Relaxed structures from a DFT study of an O vacancy near the interface of amorphous HfO2 on amorphous InGaZnO4

They can include metastable forms and reference structures, such as a clean host or a free molecule. Learned potentials proposed many of the starting structures, and made any amorphous part.

A reaction's end (Ga20H2Hf40In20O159Zn20, charge +2), relaxed in r2SCAN:
261
Lattice="11 0 0 0 11 0 0 0 26.3517" pbc="T T T"
O 7.86 1.056 0.061
O 6.041 8.419 0.108
In 1.713 9.33 0.233
O 4.381 5.716 0.442
O 5.178 0.104 0.461
Ga 0.869 4.364 0.698
O 3.43 8.287 0.666
In 9.528 2.181 0.867
O 10.372 5.616 0.875
Zn 5.222 2.035 0.978
O 0.19 7.982 1.127
O 7.62 9.791 1.539
Zn 6.96 7.52 1.591
O 7.173 5.455 1.666
In 4.845 9.587 1.818
In 1.879 1.07 1.888
In 9.689 9.576 1.854
O 0.74 10.314 1.854
O 0.742 2.865 1.962
O 1.829 5.396 1.98
Zn 7.256 0.62 2.056
O 3.652 2.192 2.185
Ga 8.99 5.531 2.204
In 3.622 6.639 2.18
O 8.758 7.465 2.32
O 6.582 2.449 2.372
Ga 0.639 6.799 2.485
O 9.235 0.898 2.635
O 9.204 3.69 2.619
Zn 6.126 4.251 2.795
O 5.345 7.766 2.791
O 3.211 10.49 2.812
Zn 2.93 3.814 2.861
O 1.98 7.85 3.142
O 5.839 10.89 3.4
O 4.491 4.928 3.47
O 10.44 5.953 3.642
Ga 1.647 9.653 3.554
Zn 4.237 0.994 3.697
Zn 8.115 2.487 3.808
In 0.076 3.866 3.751
O 10.292 9.31 3.933
O 1.221 0.648 4.077
In 9.071 7.623 4.5
In 10.183 0.4 4.554
O 1.965 3.996 4.556
O 7.615 5.99 4.6
In 5.764 7.162 4.754
Ga 6.816 10.385 4.838
O 3.665 6.869 4.99
O 7.236 8.652 5.021
O 10.192 2.627 5.147
O 6.809 3.213 5.103
O 8.165 0.657 5.223
O 3.745 1.773 5.401
O 2.115 9.505 5.412
In 3.582 4.838 5.521
Ga 7.197 4.784 5.925
In 2.027 0.654 6.056
Zn 5.434 2.172 6.081
Ga 3.014 8.086 6.146
O 5.968 0.104 6.351
O 5.552 5.539 6.37
O 9.841 7.582 6.473
O 10.956 10.775 6.48
Zn 0.342 8.856 6.694
Ga 10.662 3.062 6.862
O 4.745 8.453 6.857
Ga 7.729 1 7.039
O 10.941 4.809 7.294
O 1.773 7.599 7.399
O 2.973 4.634 7.505
O 8.217 4.945 7.473
Ga 9.643 6.139 7.533
Ga 4.86 10.171 7.494
O 1.001 1.949 7.593
O 9.225 2.171 7.712
O 3.132 10.783 7.723
O 6.493 2.284 7.752
Zn 5.555 6.882 7.792
Zn 1.478 5.802 7.971
O 8.443 10.655 8.086
In 10.4 0.421 8.421
O 7.167 7.288 8.789
In 7.968 3.4 8.934
O 0.584 9.613 8.859
O 5.694 10.508 9.084
Zn 1.993 2.241 9.166
Ga 3.751 4.615 9.17
O 10.466 6.678 9.203
In 7.535 9.24 9.205
Ga 2.378 9.999 9.235
Zn 5.517 1.509 9.405
O 4.626 6.236 9.392
O 3.926 2.803 9.497
Ga 10.914 8.364 10.028
O 3.652 8.885 9.978
O 2.283 5.509 10.105
O 2.15 0.454 10.323
O 7.202 2.026 10.344
O 10.067 0.916 10.421
O 9.307 3.975 10.498
O 6.781 4.717 10.506
Ga 3.118 7.18 10.618
O 9.252 8.962 10.564
Ga 9.884 5.718 10.69
In 6.314 6.797 10.72
H 7.7 4.717 10.843
O 1.363 2.802 10.932
O 6.485 8.921 11.033
Ga 4.926 9.98 11.033
O 1.377 7.97 11.116
O 5.066 0.837 11.296
H 8.663 6.511 11.266
In 8.297 0.591 11.385
Zn 0.615 0.5 11.565
In 3.328 1.873 11.582
Ga 1.737 4.439 11.672
Zn 6.593 3.053 11.93
O 0.096 5.269 11.955
O 4.485 6.794 11.962
O 3.534 3.972 12.059
In 9.941 3.182 12.4
In 8.802 8.546 12.601
O 0.067 9.852 12.569
O 4.338 9.524 12.736
O 7.994 2.081 12.931
Ga 4.474 5.225 12.927
O 7.179 7.211 12.941
Ga 1.039 8.308 13.007
O 7.974 10.425 13.052
O 10.849 1.518 13.166
O 6.13 4.398 13.227
O 2.646 0.988 13.325
O 10.379 7.441 13.447
Zn 5.547 8.215 13.371
O 2.013 6.673 13.456
O 1.225 3.881 13.593
Zn 7.768 5.612 13.792
O 9.411 4.544 13.94
Zn 3.362 10.319 14.148
Zn 10.376 10.764 14.061
Hf 0.26 5.67 14.167
Hf 1.475 2.102 14.501
Hf 7.44 0.928 14.685
O 4.235 5.473 14.745
O 1.893 8.871 14.681
O 5.666 2.219 15.105
O 4.831 8.141 15.191
Hf 3.021 7.137 15.26
O 9.008 10.866 15.413
O 0.71 0.312 15.534
Hf 5.633 4.189 15.458
O 7.33 5.175 15.657
O 6.105 10.8 15.739
O 8.438 2.331 15.756
O 1.66 5.667 15.827
O 2.918 2.608 15.857
O 0.094 2.788 15.91
O 10.191 5.974 15.91
O 3.39 10.67 16.055
Hf 9.202 4.229 16.231
Hf 4.538 1.218 16.562
Hf 10.03 1.159 16.624
Hf 1.337 9.719 16.73
O 7.573 8.144 16.799
Hf 5.84 9.005 16.759
O 2.457 7.874 17.102
O 10.836 8.245 17.109
O 5.389 4.26 17.385
Hf 1.783 3.34 17.503
Hf 0.601 6.393 17.461
O 10.89 4.315 17.654
O 10.497 10.584 17.835
O 5.121 7.367 17.866
O 5.861 1.444 18.05
O 8.301 4.597 17.956
Hf 9.053 8.769 18.107
Hf 6.724 6.055 18.206
O 9.338 1.986 18.316
O 3.471 2.253 18.275
O 2.269 10.264 18.346
O 2.115 5.14 18.548
O 5.119 9.892 18.514
O 1.023 1.942 18.622
O 7.983 10.411 18.571
Hf 3.558 8.49 19.024
O 8.106 7.198 19.142
Hf 5.21 3.176 19.192
Hf 9.834 3.791 19.334
O 10.584 6.105 19.308
Hf 9.663 0.421 19.664
Hf 2.558 0.825 19.7
O 5.847 5.261 19.741
O 1.661 7.76 19.651
Hf 6.318 0.226 19.764
O 9.976 8.887 19.968
O 6.849 2.487 20.173
O 4.562 1.263 20.375
Hf 1.39 5.766 20.386
O 8.618 4.799 20.531
O 0.512 0.15 20.606
O 4.266 7.566 20.642
O 3.008 9.907 20.601
O 0.441 4.024 20.709
O 9.691 2.209 20.773
O 4.143 3.82 20.8
O 8.109 0.167 20.937
Hf 9.256 6.721 20.896
Hf 0.784 9.105 21.033
O 2.265 1.985 21.381
O 5.978 9.914 21.439
Hf 4.664 5.707 21.621
Hf 7.532 3.543 21.741
O 0.166 7.018 21.735
O 7.883 7.828 21.841
Hf 0.381 2.236 21.887
O 2.544 5.929 21.997
Hf 4.119 2.327 22.334
O 6.51 5.196 22.302
Hf 4.176 9.221 22.262
Hf 7.892 9.773 22.405
O 2.075 8.684 22.59
O 10.063 9.544 22.563
O 4.021 0.217 22.835
O 6.153 2.419 22.871
O 8.967 5.661 22.85
O 5.077 7.385 23.086
O 4.146 4.287 23.22
O 8.703 2.906 23.261
O 0.605 0.815 23.449
O 0.409 3.407 23.512
Hf 1.53 6.965 23.463
Hf 7.253 6.722 23.554
O 8.51 0.117 24.014
O 7.253 8.755 24.119
O 3.255 2.114 24.294
Hf 9.688 4.429 24.341
Hf 10.392 10.421 24.369
O 3.95 9.264 24.502
O 6.113 0.301 24.556
Hf 7.298 1.993 24.577
O 0.094 6.025 24.601
O 2.949 6.343 24.709
Hf 4.115 0.238 24.867
O 5.889 5.849 24.883
O 0.607 8.631 24.881
Hf 1.198 2.068 25.001
Hf 4.003 4.356 25.188
O 8.485 6.338 25.258
Hf 4.58 7.426 25.312
O 8.248 3.595 25.623
O 5.572 3.069 25.717
Hf 7.264 10.029 25.789
O 10.782 0.816 25.915
O 10.747 3.359 25.908
Hf 10.148 7.282 25.861
O 9.293 9.258 25.906
O 2.264 3.691 26.013
O 2.369 0.392 26.109
Zn 6.878 4.846 26.213

A reaction's end (Ga20H2Hf40In20O159Zn20, charge +2), relaxed in r2SCAN:
261
Lattice="11 0 0 0 11 0 0 0 26.3517" pbc="T T T"
O 7.872 1.035 0.055
O 6.053 8.405 0.103
In 1.728 9.315 0.232
O 4.392 5.703 0.443
O 5.173 0.098 0.465
Ga 0.89 4.341 0.721
O 3.441 8.268 0.67
In 9.528 2.177 0.869
O 10.397 5.605 0.899
Zn 5.222 2.032 0.992
O 0.219 7.97 1.121
O 7.629 9.775 1.533
Zn 6.984 7.516 1.591
O 7.19 5.445 1.681
In 4.839 9.576 1.814
In 9.703 9.581 1.841
In 1.888 1.052 1.897
O 0.752 10.302 1.851
Zn 7.261 0.609 2.038
O 0.766 2.855 1.994
O 1.852 5.37 2
O 3.66 2.168 2.207
Ga 9.003 5.522 2.232
In 3.636 6.615 2.191
O 8.793 7.467 2.301
O 6.611 2.445 2.353
Ga 0.653 6.775 2.476
O 9.251 0.869 2.618
O 9.229 3.675 2.641
Zn 6.16 4.241 2.845
O 5.359 7.758 2.784
O 3.203 10.452 2.843
Zn 2.948 3.786 2.909
O 1.987 7.829 3.149
O 5.844 10.879 3.375
O 4.506 4.914 3.487
Ga 1.618 9.622 3.571
Zn 4.226 0.947 3.712
O 10.459 5.944 3.652
Zn 8.114 2.481 3.804
In 0.106 3.862 3.788
O 10.323 9.318 3.926
O 1.212 0.631 4.086
O 7.662 6.02 4.534
In 9.107 7.637 4.49
In 10.172 0.407 4.554
O 1.996 4.001 4.609
In 5.787 7.201 4.745
Ga 6.835 10.411 4.817
O 6.783 3.295 5.043
O 3.679 6.855 5.002
O 7.275 8.683 5.025
O 8.154 0.725 5.197
O 10.202 2.635 5.186
O 3.72 1.739 5.398
O 2.039 9.449 5.457
In 3.643 4.836 5.557
Ga 7.268 4.84 5.885
Zn 5.409 2.233 6.021
In 1.966 0.686 6.065
Ga 2.99 8.039 6.168
O 5.95 0.163 6.279
O 5.654 5.638 6.348
O 9.917 7.561 6.45
O 10.918 10.784 6.49
Zn 0.379 8.852 6.68
O 4.734 8.528 6.781
Ga 10.62 3.059 6.919
Ga 7.708 1.08 7.024
O 0.117 4.77 7.33
O 8.354 4.938 7.392
Ga 4.775 10.266 7.367
Ga 9.822 6.092 7.481
O 1.8 7.488 7.454
O 0.955 1.935 7.642
O 3.297 4.558 7.601
O 6.439 2.336 7.688
Zn 5.572 6.986 7.739
O 3.059 10.824 7.702
O 9.169 2.207 7.777
O 8.391 10.653 8
Zn 1.741 5.645 8.067
In 10.342 0.409 8.424
O 7.231 7.319 8.745
O 0.578 9.569 8.85
In 7.78 3.53 8.922
In 7.301 9.332 9.037
O 5.595 10.569 8.965
Zn 1.985 2.361 9.163
O 10.417 6.578 9.243
Ga 2.358 10.066 9.244
Ga 4.184 4.612 9.291
O 4.539 6.517 9.3
Zn 5.427 1.508 9.392
O 3.888 2.754 9.578
Ga 0.069 8.204 9.944
O 3.602 8.97 10.026
O 6.138 4.591 10.078
O 2.423 5.447 10.125
O 2.058 0.479 10.345
O 7.096 2.051 10.276
H 8.83 7.847 10.268
O 9.908 0.652 10.436
O 9.292 8.658 10.547
O 9.106 3.892 10.567
In 6.317 6.712 10.629
Ga 3.18 7.187 10.561
Ga 9.748 5.592 10.689
O 1.276 2.816 10.928
O 6.47 8.912 10.926
H 8.418 6.37 11.13
O 1.425 7.914 11.134
Ga 4.881 9.926 11.097
O 5.035 0.746 11.296
In 8.085 0.661 11.381
Zn 0.515 0.496 11.533
In 3.313 1.844 11.582
Ga 1.721 4.444 11.635
Zn 6.709 3.346 11.726
O 0.031 5.25 11.922
O 4.539 6.772 11.928
O 3.485 3.922 12.156
In 9.906 3.176 12.451
O 10.954 9.779 12.563
In 8.876 8.653 12.758
O 4.345 9.449 12.796
O 7.936 2.155 12.901
Ga 4.47 5.216 12.903
O 7.271 7.315 12.997
Ga 1.041 8.272 13.008
O 7.866 10.459 13.032
O 10.848 1.495 13.148
O 6.196 4.519 13.16
O 2.641 0.964 13.338
Zn 5.603 8.189 13.41
O 2.016 6.642 13.459
O 10.388 7.402 13.467
O 1.167 3.867 13.584
Zn 7.802 5.691 13.825
O 9.402 4.553 13.977
Zn 10.434 10.784 14.079
Hf 0.266 5.647 14.184
Zn 3.374 10.31 14.167
Hf 1.48 2.105 14.496
Hf 7.41 0.963 14.654
O 4.253 5.473 14.731
O 1.888 8.863 14.664
O 5.654 2.24 15.083
O 4.838 8.13 15.219
Hf 3.03 7.126 15.253
Hf 5.661 4.208 15.438
O 8.996 10.881 15.36
O 0.716 0.311 15.537
O 8.419 2.339 15.749
O 7.343 5.21 15.684
O 6.102 10.818 15.733
O 1.676 5.652 15.835
O 2.905 2.604 15.858
O 0.076 2.772 15.902
O 10.208 5.97 15.931
O 3.392 10.673 16.069
Hf 9.211 4.225 16.241
Hf 10.007 1.148 16.609
Hf 4.543 1.231 16.555
Hf 1.343 9.714 16.738
O 7.585 8.154 16.787
Hf 5.851 9.017 16.765
O 2.465 7.869 17.094
O 10.848 8.238 17.114
O 5.389 4.246 17.358
Hf 1.79 3.331 17.511
Hf 0.62 6.388 17.472
O 10.902 4.302 17.657
O 10.498 10.579 17.817
O 5.141 7.371 17.875
O 5.866 1.442 18.043
O 8.309 4.579 17.967
Hf 9.061 8.758 18.106
Hf 6.737 6.047 18.191
O 9.344 1.975 18.312
O 3.48 2.247 18.274
O 2.265 10.251 18.356
O 5.125 9.89 18.523
O 1.033 1.94 18.641
O 2.128 5.128 18.557
O 7.989 10.404 18.563
Hf 3.571 8.48 19.029
O 8.119 7.185 19.134
Hf 5.221 3.172 19.186
Hf 9.846 3.776 19.337
O 10.594 6.093 19.311
O 1.671 7.745 19.648
Hf 9.677 0.407 19.661
Hf 2.569 0.817 19.704
O 5.857 5.244 19.722
Hf 6.327 0.222 19.765
O 9.987 8.891 19.963
O 6.856 2.473 20.172
O 4.571 1.255 20.375
Hf 1.4 5.754 20.394
O 8.631 4.782 20.538
O 0.524 0.139 20.607
O 4.276 7.553 20.645
O 3.02 9.895 20.604
O 0.448 4.014 20.719
O 9.701 2.193 20.773
O 4.157 3.81 20.8
O 8.122 0.153 20.932
Hf 9.264 6.702 20.899
Hf 0.795 9.095 21.034
O 2.275 1.975 21.385
O 5.99 9.905 21.44
Hf 4.673 5.694 21.623
Hf 7.539 3.526 21.744
O 0.174 7.008 21.736
O 7.893 7.812 21.837
Hf 0.39 2.222 21.891
O 2.554 5.919 22.003
Hf 4.128 2.316 22.336
O 6.521 5.184 22.296
Hf 4.187 9.21 22.267
Hf 7.906 9.758 22.4
O 2.086 8.671 22.59
O 10.078 9.532 22.559
O 4.032 0.205 22.837
O 6.161 2.404 22.871
O 8.979 5.649 22.857
O 5.09 7.371 23.091
O 4.157 4.275 23.223
O 8.706 2.897 23.269
O 0.618 0.801 23.451
O 0.412 3.39 23.52
Hf 1.536 6.956 23.471
Hf 7.265 6.706 23.558
O 8.52 0.1 24.009
O 7.274 8.736 24.116
O 3.263 2.101 24.295
Hf 9.697 4.416 24.351
Hf 10.403 10.408 24.368
O 3.958 9.25 24.506
O 6.122 0.284 24.56
Hf 7.301 1.98 24.584
O 0.102 6.011 24.608
O 2.958 6.329 24.711
Hf 4.123 0.226 24.871
O 5.903 5.831 24.886
O 0.617 8.616 24.879
Hf 1.206 2.055 25.007
Hf 4.014 4.34 25.192
O 8.498 6.313 25.268
Hf 4.59 7.409 25.316
O 8.261 3.575 25.639
O 5.581 3.051 25.718
Hf 7.277 10.01 25.784
O 10.786 0.805 25.913
O 10.763 3.35 25.924
Hf 10.159 7.265 25.873
O 9.307 9.243 25.905
O 2.278 3.671 26.023
O 2.377 0.379 26.113
Zn 6.892 4.836 26.23

A reaction's end (Ga20H2Hf40In20O159Zn20, charge +2), relaxed in r2SCAN:
261
Lattice="11 0 0 0 11 0 0 0 26.3517" pbc="T T T"
O 7.866 1.045 0.06
O 6.051 8.418 0.101
In 1.721 9.326 0.232
O 4.394 5.724 0.442
O 5.175 0.095 0.468
Ga 0.875 4.371 0.7
O 3.434 8.282 0.68
In 9.512 2.19 0.87
O 10.376 5.616 0.881
Zn 5.21 2.031 0.973
O 0.212 7.979 1.123
O 7.627 9.789 1.539
O 7.197 5.469 1.65
Zn 6.979 7.538 1.589
In 4.819 9.59 1.831
In 9.692 9.579 1.847
O 0.728 10.322 1.843
In 1.874 1.063 1.893
O 0.779 2.888 1.991
O 1.845 5.411 1.963
Zn 7.246 0.61 2.052
O 3.65 2.168 2.187
Ga 9.001 5.535 2.223
In 3.637 6.627 2.203
O 6.597 2.444 2.338
O 8.785 7.479 2.307
Ga 0.652 6.794 2.484
O 9.212 3.689 2.64
O 9.22 0.922 2.666
Zn 6.145 4.25 2.739
Zn 2.885 3.793 2.83
O 5.361 7.772 2.784
O 3.18 10.473 2.845
O 1.972 7.853 3.168
O 4.493 4.859 3.401
O 5.835 10.889 3.405
O 10.451 5.951 3.643
Ga 1.573 9.652 3.561
Zn 4.218 0.977 3.709
Zn 8.082 2.486 3.797
In 0.075 3.855 3.787
O 10.319 9.331 3.923
O 1.192 0.665 4.096
O 7.636 6.007 4.526
In 9.103 7.632 4.487
In 10.161 0.42 4.59
O 1.971 4.031 4.565
In 5.8 7.197 4.746
Ga 6.818 10.399 4.849
O 3.7 6.781 4.908
O 7.28 8.673 5.016
O 6.785 3.233 5.083
O 8.155 0.674 5.263
O 10.212 2.696 5.255
O 3.73 1.769 5.401
In 3.704 4.728 5.448
O 2.021 9.468 5.426
Ga 7.256 4.809 5.867
Ga 2.949 8.003 5.997
In 1.992 0.666 6.075
Zn 5.433 2.156 6.084
O 5.943 0.1 6.347
O 5.613 5.56 6.333
O 9.922 7.525 6.43
O 10.922 10.767 6.501
O 4.676 8.48 6.681
Zn 0.372 8.828 6.718
Ga 10.628 3.064 6.997
Ga 7.719 0.988 7.093
O 8.38 4.905 7.332
O 1.801 7.4 7.292
Ga 4.803 10.149 7.442
O 3.312 4.327 7.482
Ga 9.759 6.134 7.548
O 0.983 1.919 7.647
Zn 5.338 6.941 7.688
O 3.079 10.754 7.715
O 9.181 2.152 7.783
O 6.464 2.266 7.757
O 0.056 4.726 7.751
Zn 1.898 5.596 7.921
O 8.383 10.617 8.154
In 10.357 0.38 8.444
O 6.979 7.256 8.653
O 0.523 9.517 8.834
In 7.891 3.522 8.924
Ga 4.408 4.349 9.021
O 5.652 10.377 9.043
Zn 2.055 2.254 9.157
O 4.198 6.254 9.191
In 7.466 9.15 9.248
Ga 2.307 9.971 9.226
O 10.219 6.731 9.281
Zn 5.561 1.355 9.415
O 3.969 2.613 9.523
O 6.146 4.556 9.872
O 3.533 8.809 9.949
O 1.809 5.449 10.047
Ga 10.854 5.203 10.116
Ga 10.782 8.342 10.074
O 2.121 0.399 10.338
O 7.164 2.103 10.343
O 9.417 4.017 10.327
O 10.023 0.872 10.433
In 6.022 6.639 10.446
Ga 2.905 7.071 10.504
O 9.138 8.947 10.632
O 1.396 2.737 10.952
H 8.338 5.808 10.974
O 6.331 8.672 11.011
Ga 4.822 9.799 11.027
O 1.271 7.955 11.119
O 5.093 0.63 11.28
In 8.226 0.66 11.368
H 8.114 6.33 11.473
Zn 0.593 0.618 11.56
In 3.404 1.762 11.557
Zn 6.633 3.277 11.79
Ga 1.79 4.295 11.837
O 4.336 6.688 11.781
O 3.61 3.906 12.026
O 0.071 5.113 11.978
In 9.814 3.286 12.37
O 0.008 9.873 12.578
In 8.886 8.69 12.726
O 4.264 9.398 12.761
O 7.963 2.193 12.89
Ga 4.47 5.245 12.885
Ga 1.041 8.327 13.008
O 7.828 10.506 13.014
O 6.219 4.592 13.089
O 10.843 1.642 13.156
O 7.337 7.428 13.248
O 2.656 0.987 13.329
O 2.024 6.694 13.446
Zn 5.686 8.336 13.402
O 10.414 7.434 13.456
O 1.371 3.929 13.697
Zn 7.841 5.761 13.908
O 9.421 4.58 14.007
Zn 10.428 10.879 14.049
Hf 0.278 5.689 14.183
Zn 3.372 10.314 14.157
Hf 1.493 2.112 14.515
Hf 7.415 0.978 14.64
O 4.26 5.499 14.7
O 1.884 8.893 14.683
O 5.657 2.265 15.052
Hf 3.044 7.173 15.238
O 4.847 8.181 15.212
O 9 10.901 15.34
Hf 5.649 4.227 15.441
O 0.712 0.33 15.536
O 8.427 2.355 15.746
O 7.333 5.204 15.716
O 6.114 10.839 15.728
O 1.687 5.715 15.833
O 2.922 2.613 15.879
O 0.092 2.788 15.921
O 10.218 5.991 15.937
O 3.396 10.706 16.057
Hf 9.236 4.233 16.246
Hf 4.551 1.252 16.548
Hf 10.004 1.163 16.604
Hf 1.345 9.733 16.735
O 7.589 8.138 16.813
Hf 5.866 9.03 16.768
O 2.482 7.902 17.096
O 10.856 8.258 17.123
O 5.356 4.24 17.344
Hf 1.799 3.342 17.526
Hf 0.636 6.413 17.474
O 10.918 4.326 17.662
O 10.498 10.598 17.815
O 5.147 7.386 17.867
O 5.872 1.457 18.042
O 8.325 4.596 17.973
Hf 9.069 8.77 18.114
Hf 6.762 6.071 18.178
O 9.352 1.994 18.309
O 3.483 2.252 18.286
O 2.271 10.276 18.352
O 5.128 9.905 18.519
O 2.139 5.144 18.561
O 7.991 10.415 18.556
O 1.036 1.968 18.668
Hf 3.576 8.496 19.018
O 8.126 7.196 19.149
Hf 5.225 3.186 19.185
Hf 9.857 3.792 19.338
O 10.599 6.109 19.319
O 1.673 7.761 19.642
Hf 9.684 0.424 19.658
Hf 2.576 0.831 19.707
O 5.866 5.253 19.701
Hf 6.331 0.237 19.762
O 9.992 8.913 19.966
O 6.862 2.485 20.169
O 4.578 1.268 20.38
Hf 1.405 5.77 20.395
O 8.641 4.792 20.544
O 0.527 0.153 20.612
O 4.279 7.564 20.636
O 3.021 9.905 20.602
O 0.455 4.031 20.729
O 9.707 2.207 20.772
O 4.163 3.824 20.8
O 8.126 0.166 20.926
Hf 9.271 6.711 20.906
Hf 0.802 9.109 21.032
O 2.28 1.988 21.392
O 5.992 9.919 21.437
Hf 4.676 5.71 21.613
Hf 7.54 3.539 21.738
O 0.179 7.026 21.739
O 7.896 7.828 21.836
Hf 0.395 2.234 21.89
O 2.559 5.937 22.004
Hf 4.131 2.33 22.338
O 6.523 5.201 22.286
Hf 4.19 9.221 22.262
Hf 7.908 9.774 22.397
O 2.089 8.688 22.591
O 10.075 9.548 22.565
O 4.033 0.215 22.837
O 6.164 2.417 22.871
O 8.98 5.668 22.858
O 5.09 7.387 23.084
O 4.158 4.288 23.221
O 8.707 2.912 23.264
O 0.614 0.815 23.456
O 0.412 3.403 23.521
Hf 7.26 6.726 23.55
Hf 1.538 6.972 23.47
O 8.515 0.12 24.009
O 7.268 8.757 24.112
O 3.261 2.111 24.297
Hf 9.7 4.426 24.344
Hf 10.397 10.424 24.371
O 3.953 9.26 24.508
O 6.116 0.301 24.564
Hf 7.302 1.991 24.58
O 0.102 6.025 24.607
O 2.956 6.343 24.712
Hf 4.117 0.234 24.869
O 5.895 5.846 24.874
O 0.612 8.631 24.881
Hf 1.204 2.068 25.01
Hf 4.014 4.358 25.19
O 8.489 6.333 25.262
Hf 4.587 7.423 25.321
O 8.262 3.584 25.634
O 5.58 3.065 25.714
Hf 7.268 10.024 25.786
O 10.781 0.822 25.921
O 10.756 3.358 25.923
Hf 10.153 7.279 25.867
O 9.3 9.256 25.907
O 2.273 3.691 26.018
O 2.371 0.387 26.112
Zn 6.907 4.864 26.197
